Relaxed structures from a DFT study of the (212) twin boundary in monoclinic HfO2

They can include metastable forms and reference structures, such as a clean host or a free molecule. Learned potentials proposed many of the starting structures, and made any amorphous part.

One form of the boundary (80 Hf and 160 O atoms), relaxed in r2SCAN:
240
Lattice="7.9432 0 0 -3.8527 10.8952 0 -2.2263 -5.2281 32.865" pbc="T T T"
O 0.883 0.939 0.005
Hf 4.29 5.664 0.011
O 2.905 7.132 0.252
O 4.078 1.122 0.628
O -1.835 6.628 0.647
Hf 2.265 2.284 0.693
Hf 5.687 2.673 0.911
O -2.046 9.181 0.936
O 3.866 3.81 0.975
O 1.165 8.662 1.332
O -0.855 3.972 1.597
O 0.846 5.87 1.636
Hf -0.221 10.14 1.567
Hf -3.636 10.595 1.61
O 6.766 1.182 1.844
O 2.033 0.684 2.241
O 4.052 6.039 2.24
Hf 2.248 7.194 2.282
Hf -2.274 7.559 2.513
O 1.833 3.229 2.593
O 3.87 8.729 2.562
O 5.017 2.72 2.947
O 4.72 -0.14 3.189
O -0.89 8.886 3.152
Hf 3.653 4.194 3.268
Hf 0.193 4.632 3.252
O -1.263 6.022 3.453
O -0.021 0.082 3.813
Hf 6.077 1.206 3.826
O 2 5.628 3.871
Hf 1.609 1.644 4.11
O -0.243 2.731 4.202
O 1.854 8.165 4.156
O -2.955 7.619 4.551
O 3.001 2.939 4.84
Hf 3.642 9.115 4.765
Hf 0.188 9.47 4.813
O 4.692 4.828 4.93
O 2.631 0.054 4.961
O 5.879 -0.357 5.409
O -0.01 4.958 5.479
Hf -1.841 6.194 5.503
O -0.262 7.591 5.496
O 5.636 2.186 5.715
Hf 1.532 6.617 5.715
O 1.062 1.774 6.185
Hf -0.547 3.005 6.353
O -3.261 9.773 6.376
O 2.947 7.951 6.473
Hf 4.046 3.58 6.565
O 2.574 5.071 6.646
Hf 2.124 0.187 6.948
O 3.895 -1.023 7.005
O -1.894 4.493 7.121
Hf 5.381 0.49 7.195
O 3.66 1.585 7.339
O -2.356 7.096 7.479
O -1.027 1.636 7.838
O 0.79 6.783 7.789
Hf -3.68 8.592 8.005
O 6.303 -0.857 8.626
O 1.536 -0.799 8.627
O 3.708 3.985 8.578
Hf 2.277 5.441 8.635
Hf -1.037 5.823 8.589
O 0.518 4.471 9.007
O 2.937 7.332 9.21
Hf 0.99 8.508 9.277
O 0.939 1.825 9.516
O 5.316 2.078 9.788
O -0.538 7.248 9.937
Hf -0.943 0.986 9.958
O 3.848 -0.851 10.133
O -2.142 5.154 10.066
Hf 2.213 0.414 10.281
Hf 4.472 3.634 10.551
O 2.623 5.029 10.658
O 0.492 -0.33 10.924
Hf 1.002 3.49 10.93
O 2.829 2.319 11.059
O -3.054 7.858 11.083
O 1.622 8.323 11.192
O -0.524 2.313 11.537
O 5.914 0.222 11.649
Hf 3.141 6.921 11.602
Hf -1.511 6.511 11.7
O -0.041 5.059 11.829
Hf 4.503 -1.035 12.28
O 2.682 0.066 12.3
O -3.278 5.557 12.326
Hf 0.972 -1.45 12.579
O 4.861 2.971 12.565
O -0.993 8.342 12.614
O 1.606 3.411 12.957
Hf -1.448 1.543 13.226
Hf 3.076 2.008 13.242
O 2.009 6.271 13.233
O -4.367 8.242 13.198
O -0.027 0.134 13.52
O 4.699 0.601 13.865
Hf 0.602 4.961 13.87
O -1.215 6.106 13.855
Hf -2.846 4.575 14.128
O 4.878 -1.941 14.161
O -1.029 3.422 14.187
O 1.624 -1.501 14.598
O 3.695 3.263 14.807
Hf -0.784 7.983 14.816
O 2.023 1.334 14.871
Hf 2.627 7.523 14.861
O -3.897 6.083 15.08
Hf 0.601 0.044 15.525
O -1.219 1.193 15.473
O 0.825 6.575 15.467
O -1.022 -1.494 15.807
Hf 5.114 -0.334 15.754
O 1.029 4.018 15.765
O -2.193 4.511 16.17
O 3.711 -1.656 16.403
Hf -0.785 3.063 16.392
Hf 2.649 2.604 16.473
O -1.847 7.323 16.462
O 4.057 1.156 16.695
O 0.835 1.649 17.1
Hf -3.249 6.001 17.111
O 2.886 7.161 17.058
Hf 1.263 5.623 17.34
O 1.039 -0.908 17.398
O 3.083 4.474 17.392
O 5.762 -0.416 17.785
Hf 2.648 -2.316 18.049
Hf -0.763 -1.856 18.005
O -0.159 4.333 17.994
O -1.831 2.404 18.058
O 0.241 7.168 18.267
Hf 4.711 1.092 18.737
O 2.894 2.245 18.678
O -3.014 7.608 18.704
O 3.079 -0.439 19.01
Hf 1.263 0.707 18.995
O -2.835 5.066 19
O 1.891 5.533 19.345
O -0.145 -0.604 19.632
Hf -1.211 3.66 19.623
Hf 3.312 4.124 19.639
O 6.231 -2.574 19.667
O 0.258 2.256 19.908
O 2.858 -2.675 20.251
O -2.997 2.696 20.3
Hf 0.893 7.117 20.286
O 5.142 0.11 20.539
O -0.817 5.601 20.565
Hf -2.639 6.702 20.586
O 1.905 0.608 21.036
Hf 3.375 -0.844 21.165
O -4.05 5.445 21.216
Hf -1.277 -1.254 21.263
O 2.388 3.354 21.328
O 0.243 -2.656 21.673
O 4.918 -2.191 21.782
O -0.964 3.348 21.806
Hf 0.862 2.178 21.935
O 1.372 5.997 21.941
O -0.759 0.638 22.207
Hf -2.607 2.033 22.314
Hf -0.349 5.253 22.584
O -1.983 6.518 22.732
O 4.006 0.514 22.799
O 2.402 -1.581 22.928
Hf 2.807 4.681 22.907
O -3.452 3.589 23.078
O 0.925 3.842 23.349
Hf 0.874 -2.84 23.588
O -1.072 -1.665 23.655
O 1.346 1.197 23.858
Hf -0.413 0.226 24.23
O -4.439 6.524 24.239
O 0.328 6.466 24.238
Hf 2.901 -0.156 24.276
O -1.843 1.682 24.287
Hf 5.544 -2.925 24.86
O 2.892 4.031 25.027
O 1.074 -1.115 25.076
O 4.22 -1.429 25.386
O -1.795 4.082 25.526
O 3.758 1.174 25.744
Hf -3.517 5.177 25.67
Hf -0.26 5.48 25.917
O -2.031 6.69 25.86
O -0.71 0.596 26.219
Hf -2.181 2.087 26.3
O -1.083 -2.284 26.392
O 5.125 -4.106 26.489
Hf 2.412 2.662 26.512
O 0.802 3.893 26.68
Hf 0.332 -0.95 27.15
O -3.771 3.481 27.15
O 2.126 -1.923 27.369
Hf 3.705 -0.527 27.362
O 1.874 0.709 27.386
O -4.015 6.024 27.456
O -2.828 0.84 27.935
O -0.766 5.614 27.904
O -1.137 2.728 28.026
Hf 1.676 -3.803 28.052
Hf -1.778 -3.448 28.1
O 4.819 -1.952 28.314
O 0.011 -2.498 28.709
O 2.107 2.936 28.663
Hf 0.255 4.023 28.755
O -0.136 0.039 28.994
Hf -4.213 4.461 29.039
O 1.885 5.585 29.052
O 3.127 -0.355 29.412
Hf 1.671 1.035 29.613
Hf -1.789 1.473 29.597
O 2.754 -3.219 29.713
O -2.856 5.807 29.676
O -3.153 2.947 29.918
O -2.006 -3.062 30.303
O 0.031 2.438 30.272
Hf 4.138 -1.892 30.352
Hf -0.384 -1.527 30.583
O -2.188 -0.372 30.625
O -0.169 4.983 30.624
O -4.902 4.485 31.021
O 1.018 -0.203 31.229
Hf 5.501 -4.928 31.255
Hf 2.085 -4.473 31.298
O 2.719 1.695 31.268
O 0.699 -2.995 31.533
O 3.91 -3.514 31.929
O -2.002 1.857 31.89
Hf -3.823 2.994 31.954
O 3.699 -0.96 32.218
Hf -0.401 3.383 32.172
O -2.214 4.545 32.237
O -1.041 -1.465 32.613
Hf -2.426 0.003 32.854
O 0.981 4.728 32.86

One form of the boundary (76 Hf and 152 O atoms), relaxed in r2SCAN:
228
Lattice="7.9432 0 0 -3.8527 10.8952 0 1.8584 -1.9565 31.202" pbc="T T T"
Hf -0.202 5.642 0.134
O 3.878 1.279 0.163
O -2.025 6.792 0.157
O 7.094 0.782 0.544
Hf 5.693 2.235 0.782
Hf 2.232 2.679 0.837
O 1.201 6.954 0.765
O 2.898 8.868 0.821
O 0.849 4.14 1.079
O -1.847 9.031 1.425
O 4.055 3.641 1.46
Hf 4.298 10.196 1.499
O 3.862 6.204 1.738
Hf -0.221 10.572 1.709
O 1.822 0.82 1.774
O -0.868 5.714 2.142
O 5.081 0.943 2.37
Hf -2.284 7.153 2.373
Hf 2.238 7.617 2.411
O 6.74 2.875 2.451
O 0.778 9.008 2.629
O 1.994 3.041 3.098
Hf 0.178 4.205 3.121
O 4.042 8.578 3.067
Hf 3.624 4.614 3.296
O 1.821 5.735 3.346
O 7.78 0.246 3.39
O 3.034 -0.207 3.73
Hf 6.1 1.601 4.016
O 5.029 5.899 3.981
O -1.376 7.896 4.049
Hf 1.601 1.161 4.076
O 4.641 3.051 4.231
O 2.006 7.951 4.616
Hf 0.139 9.062 4.647
O -0.072 2.574 4.744
O -0.26 5.253 4.838
O 1.896 10.562 4.904
Hf 3.721 9.44 4.987
O 2.995 4.722 5.352
Hf 1.475 6.145 5.529
O 1.048 -0.192 5.606
Hf -1.81 6.544 5.65
O 2.596 1.877 5.894
O 4.617 7.903 6.075
O 5.721 1.899 6.237
Hf 4.025 3.241 6.196
O -0.057 7.471 6.176
O -0.315 10.179 6.307
O 5.674 4.628 6.568
Hf -0.465 3.089 6.783
Hf 5.286 -0.085 6.968
O 0.874 4.649 7.114
O 3.041 9.6 7.051
O 2.449 6.808 7.316
Hf 2.124 0.48 7.379
O 0.315 1.483 7.476
O -2.044 6.887 8.025
Hf 3.94 8.103 8.078
O 3.544 3.982 8.165
O 4.179 0.91 8.296
O 0.81 9.327 8.526
O -2.435 9.621 8.539
Hf 5.276 4.995 8.604
Hf 1.951 5.337 8.619
O 6.703 3.528 8.671
Hf -0.645 8.084 9.168
O 1.913 1.26 9.375
O 3.759 6.277 9.443
O 0.623 6.568 9.738
O 6.644 1.135 9.929
Hf 0.401 0.051 10.004
O 3.128 9.362 9.954
Hf 4.986 -0.202 10.054
O 1.107 4.031 10.094
O 5.553 4.607 10.584
Hf 7.026 3.11 10.685
O -2.02 7.469 10.735
O -0.35 9.377 10.745
Hf 2.422 2.565 10.91
O 3.994 1.318 11.043
O 0.671 1.734 11.528
Hf 4.512 6.163 11.513
Hf 1.142 5.733 11.713
O 2.711 7.152 11.687
O 2.97 4.504 11.761
O -2.981 10.076 11.787
O 5.608 -0.411 12.086
O -0.263 4.367 12.293
O 5.98 2.48 12.379
Hf -1.328 8.655 12.395
Hf 3.127 9.031 12.366
O 0.036 7.182 12.638
O 2.744 2.269 13.04
O 4.831 7.714 13.044
Hf 4.602 1.153 13.051
O 4.984 5.169 13.347
O 2.946 -0.383 13.367
Hf 1.104 0.738 13.383
O 1.718 5.57 13.765
O 7.645 -0.573 13.986
Hf 6.636 3.738 13.961
Hf 3.177 4.171 13.975
O 2.079 8.439 14.04
O 0.062 2.27 14.269
O 4.824 2.768 14.617
O -1.089 8.269 14.633
Hf 0.701 7.1 14.702
O 5.012 0.211 14.928
Hf 5.235 6.733 14.905
O -0.906 5.581 14.96
O 1.776 0.694 15.366
Hf 3.204 -0.756 15.571
O 2.142 3.497 15.631
O 3.806 5.441 15.571
Hf 2.745 9.695 15.631
O 4.173 8.245 15.836
O 6.855 3.357 16.242
Hf 0.714 2.206 16.297
O 0.937 8.728 16.274
Hf 5.248 1.839 16.5
O 7.038 0.67 16.569
O 1.125 6.17 16.585
O 5.887 6.669 16.933
O 3.87 0.499 17.162
Hf 2.771 4.767 17.227
Hf -0.687 5.201 17.241
O -1.696 9.512 17.216
O 4.231 3.369 17.437
Hf 4.845 8.2 17.819
O 3.003 9.322 17.835
O 0.964 3.77 17.855
O 1.118 1.225 18.158
O 3.205 6.67 18.162
Hf 1.347 7.785 18.151
O 5.913 1.757 18.564
Hf 2.822 -0.092 18.836
Hf 7.277 0.283 18.807
O -0.031 6.459 18.823
O 6.212 4.572 18.909
O 0.341 9.349 19.116
O 8.93 -1.138 19.415
O 2.979 4.435 19.441
O 3.238 1.787 19.515
Hf 4.807 3.206 19.489
Hf 1.437 2.775 19.689
O 5.278 7.204 19.674
O 1.954 7.62 20.159
Hf 3.527 6.373 20.292
O 6.298 -0.439 20.457
O 7.969 1.47 20.467
Hf -1.078 5.829 20.517
O 0.396 4.331 20.618
O 4.841 4.908 21.108
Hf 0.963 9.14 21.148
O 2.821 -0.424 21.248
Hf 5.548 8.888 21.198
O -0.695 7.804 21.273
O 5.326 2.371 21.464
O 2.19 2.662 21.759
O 4.036 7.678 21.827
Hf 6.594 0.855 22.034
O -0.754 5.41 22.531
Hf 3.998 3.602 22.583
Hf 0.673 3.943 22.598
O 8.384 -0.682 22.663
O 5.139 -0.388 22.676
O 1.77 8.028 22.906
O 2.405 4.956 23.037
Hf 2.009 0.835 23.124
O 7.993 2.051 23.177
O 5.634 7.456 23.726
Hf 3.824 8.459 23.823
O 3.5 2.131 23.886
O 5.075 4.29 24.088
O 2.908 -0.662 24.151
Hf 0.663 9.024 24.234
Hf 6.414 5.85 24.419
O 0.275 4.31 24.634
O 6.264 -1.24 24.895
O 6.006 1.468 25.026
Hf 1.924 5.698 25.006
O 0.228 7.039 24.965
O 1.332 1.036 25.127
O 3.353 7.061 25.308
Hf 7.759 2.394 25.552
O 4.9 9.131 25.596
Hf 4.474 2.794 25.673
O 2.954 4.216 25.85
Hf 2.228 -0.501 26.215
O 4.053 -1.624 26.298
O 6.209 3.686 26.364
O 6.02 6.365 26.458
Hf 5.81 -0.123 26.555
O 3.943 0.988 26.586
O 1.308 5.887 26.971
Hf 4.348 7.778 27.126
O 7.324 1.043 27.152
O 0.92 3.04 27.221
Hf -0.151 7.337 27.186
O 2.915 9.146 27.472
O -1.831 8.693 27.812
O 4.128 3.204 27.856
Hf 2.324 4.325 27.906
O 1.907 0.36 28.135
Hf 5.771 4.734 28.081
O 3.954 5.898 28.104
O 5.171 -0.069 28.573
Hf 3.711 1.321 28.791
Hf 8.233 1.786 28.829
O -0.791 6.063 28.751
O 0.868 7.995 28.832
O 6.817 3.224 29.06
O 4.127 8.119 29.428
Hf 6.17 -1.633 29.493
O 2.087 2.734 29.464
Hf 1.651 -1.257 29.703
O 1.894 5.298 29.742
O 7.796 -0.092 29.777
O 5.1 4.799 30.123
O 3.051 0.07 30.381
O 4.748 1.984 30.437
Hf 3.716 6.259 30.365
Hf 0.255 6.703 30.42
O -1.145 8.157 30.658
O 7.974 2.147 31.045
O 2.071 7.66 31.039
Hf 6.151 3.297 31.068

One form of the boundary (76 Hf and 152 O atoms), relaxed in r2SCAN:
228
Lattice="7.9432 0 0 -3.8527 10.8952 0 1.8004 0.5393 30.9404" pbc="T T T"
O -0.083 1.29 0.113
Hf 3.757 5.631 0.107
O 1.962 6.795 0.162
O 3.144 0.813 0.522
Hf 1.714 2.222 0.759
Hf 6.229 2.685 0.795
O 5.211 6.9 0.769
O -1.126 8.882 0.892
O 4.755 4.066 1.026
O 0.071 3.647 1.453
O 2.096 9.012 1.484
Hf 0.294 10.183 1.508
O 5.839 0.792 1.746
O -0.057 6.226 1.767
Hf 3.768 10.537 1.761
O 3.139 5.746 2.117
O 1.084 0.938 2.369
O 2.61 2.962 2.447
Hf 1.709 7.139 2.411
Hf -1.709 7.566 2.432
O 4.709 8.933 2.707
O 5.985 3.018 2.995
Hf 4.13 4.14 3.054
O 3.723 0.36 3.204
O 0.043 8.555 3.185
Hf -0.254 4.489 3.374
O 5.903 5.647 3.354
O 3.115 10.646 3.815
Hf 5.467 1.202 3.887
Hf 2.172 1.61 4.038
O 1.131 5.807 3.989
O 2.559 7.91 4.191
O 0.657 2.966 4.418
O 3.915 2.558 4.586
O 3.727 5.323 4.646
O -1.986 7.873 4.644
Hf 4.114 9.063 4.701
O -2.151 10.548 4.982
Hf -0.322 9.027 5.242
O -0.938 4.644 5.446
Hf 5.5 5.968 5.445
O 0.914 10.645 5.511
Hf 2.287 6.422 5.637
O 6.397 1.918 5.659
O 0.553 7.485 6.187
O 4.082 7.313 6.265
O 1.89 1.957 6.404
Hf -0.03 3.164 6.473
O 3.555 10 6.61
O 1.538 4.708 6.777
O 4.537 4.692 6.886
Hf 5.857 0.516 6.968
Hf -2.623 10.98 6.967
O -1.233 9.451 7.113
Hf 3.221 3.271 7.498
O -1.578 6.608 7.559
O 7.657 1.401 7.793
Hf 0.336 6.033 8.05
O 2.337 6.896 8.016
O 4.538 1.792 8.053
O -0.571 4.222 8.264
Hf 4.483 6.205 8.302
O 1.095 10.144 8.439
O -2.32 10.792 8.962
O 1.86 2.677 9.051
O 3.48 4.571 9.082
Hf -0.888 9.336 9.137
Hf 2.392 8.686 9.163
O 4.261 7.979 9.285
O 0.531 7.823 9.608
Hf 0.407 1.434 9.822
Hf 5.002 1.033 10.028
O 6.525 2.407 9.998
O 0.817 5.355 10.039
O 2.953 10.666 10.082
O 5.537 5.837 10.182
Hf 6.924 4.338 10.535
Hf 2.457 3.92 10.686
O -0.245 10.549 10.653
O -1.833 8.576 10.786
O 3.843 2.437 10.951
O 2.668 8.38 11.238
O 0.672 2.993 11.333
Hf 4.6 7.343 11.328
O 2.922 5.802 11.597
Hf 1.041 6.886 11.585
O 0.892 0.433 11.651
O 5.573 0.872 12.085
O -0.398 5.63 12.197
Hf 3.151 10.341 12.242
O 5.866 3.77 12.261
Hf -1.33 9.908 12.318
O 0.085 8.454 12.531
O 2.709 3.562 12.917
O 4.762 8.931 12.88
Hf 4.537 2.412 12.964
Hf 1.103 2.025 13.196
O 4.957 6.395 13.196
O 2.926 0.881 13.272
O 1.698 6.811 13.599
O 7.648 0.69 13.849
Hf 3.148 5.417 13.84
Hf 6.574 4.97 13.867
O 2.122 9.643 13.888
O 0.022 3.512 14.124
O 4.767 4.021 14.528
Hf 0.691 8.357 14.546
O -1.13 9.52 14.487
O 4.978 1.464 14.842
O -0.94 6.835 14.827
Hf 5.197 7.982 14.782
O 1.739 1.955 15.224
O 3.792 6.675 15.44
Hf 3.155 0.504 15.461
O 2.099 4.76 15.501
Hf 2.735 10.931 15.479
O 4.152 9.48 15.716
O 6.83 4.599 16.113
O 0.913 9.97 16.098
Hf 0.694 3.452 16.159
Hf 5.2 3.077 16.395
O 1.124 7.413 16.412
O 7.021 1.915 16.454
O 5.869 7.922 16.816
O 3.769 1.792 17.052
Hf 2.742 6.018 17.1
Hf -0.683 6.465 17.074
O -1.757 10.745 17.091
O 4.193 4.624 17.341
O 0.934 5.04 17.744
Hf 4.788 9.409 17.745
O 2.965 10.553 17.669
O 3.182 7.873 18.024
Hf 1.354 9.023 17.976
O 1.129 2.504 18.061
O 5.806 2.981 18.409
Hf 7.221 1.526 18.623
Hf 2.74 1.093 18.698
O 6.289 5.805 18.744
O 0.025 7.665 18.68
O 0.318 10.562 18.855
O 2.969 5.632 19.343
O 4.999 11.001 19.29
Hf 4.85 4.548 19.355
Hf 1.291 4.091 19.613
O 5.219 8.441 19.608
O 3.223 3.055 19.703
O 2.048 8.997 19.989
O 7.724 2.859 20.155
O 6.136 0.885 20.287
Hf 3.434 7.514 20.255
Hf -1.033 7.096 20.406
O 0.354 5.597 20.758
O 2.938 0.769 20.859
O 5.074 6.08 20.902
O -0.634 9.028 20.942
Hf 0.889 10.401 20.913
Hf 5.484 10 21.118
O 5.36 3.611 21.332
O 1.63 3.456 21.655
Hf 6.778 2.098 21.804
Hf 3.499 2.748 21.778
O 2.411 6.863 21.859
O 4.031 8.758 21.89
O 8.211 0.642 21.978
O 4.796 1.29 22.501
Hf 1.408 5.23 22.638
O 6.462 7.213 22.676
O 3.554 4.538 22.924
Hf 5.555 5.401 22.89
O 1.353 9.643 22.887
O -1.766 10.034 23.148
O 7.469 4.827 23.381
Hf 2.67 8.164 23.443
O 7.123 1.984 23.828
Hf 8.514 0.454 23.974
Hf 0.034 10.918 23.973
O 1.354 6.743 24.054
O 4.353 6.726 24.163
O 2.336 1.434 24.33
Hf 5.92 8.271 24.467
O 4.001 9.477 24.537
O 1.809 4.122 24.676
O 5.338 3.949 24.753
Hf 3.604 5.013 25.303
O -0.506 9.517 25.281
O 4.976 0.789 25.429
Hf 0.391 5.466 25.495
O 6.829 6.79 25.494
Hf 6.213 2.408 25.698
O 8.042 0.886 25.958
Hf 1.777 2.372 26.239
O 7.877 3.561 26.297
O 2.164 6.111 26.294
O 1.975 8.876 26.354
O 5.234 8.469 26.522
O 3.332 3.524 26.749
Hf 3.719 9.824 26.902
O 4.76 5.628 26.951
O 2.776 0.789 27.126
Hf 0.424 10.232 27.054
O -0.012 5.787 27.586
Hf 6.145 6.945 27.567
O 2.168 11.075 27.736
O 5.848 2.879 27.755
Hf 1.761 7.294 27.886
O -0.095 8.416 27.945
O 1.182 2.501 28.233
Hf 7.6 3.868 28.508
Hf 4.181 4.295 28.529
O 3.281 8.472 28.493
O 4.807 10.497 28.571
O 2.751 5.689 28.824
Hf 2.123 0.897 29.18
O 5.948 5.209 29.173
O 0.052 10.643 29.195
Hf 5.597 1.251 29.433
O 3.795 2.423 29.456
O 5.82 7.788 29.487
O 1.136 7.368 29.914
O 7.017 2.553 30.048
Hf -0.338 8.75 30.145
O 0.68 4.534 30.171
Hf 4.176 9.213 30.181
O 2.747 10.622 30.418
O 3.929 4.639 30.778
Hf 2.134 5.804 30.833
O 5.974 10.144 30.827
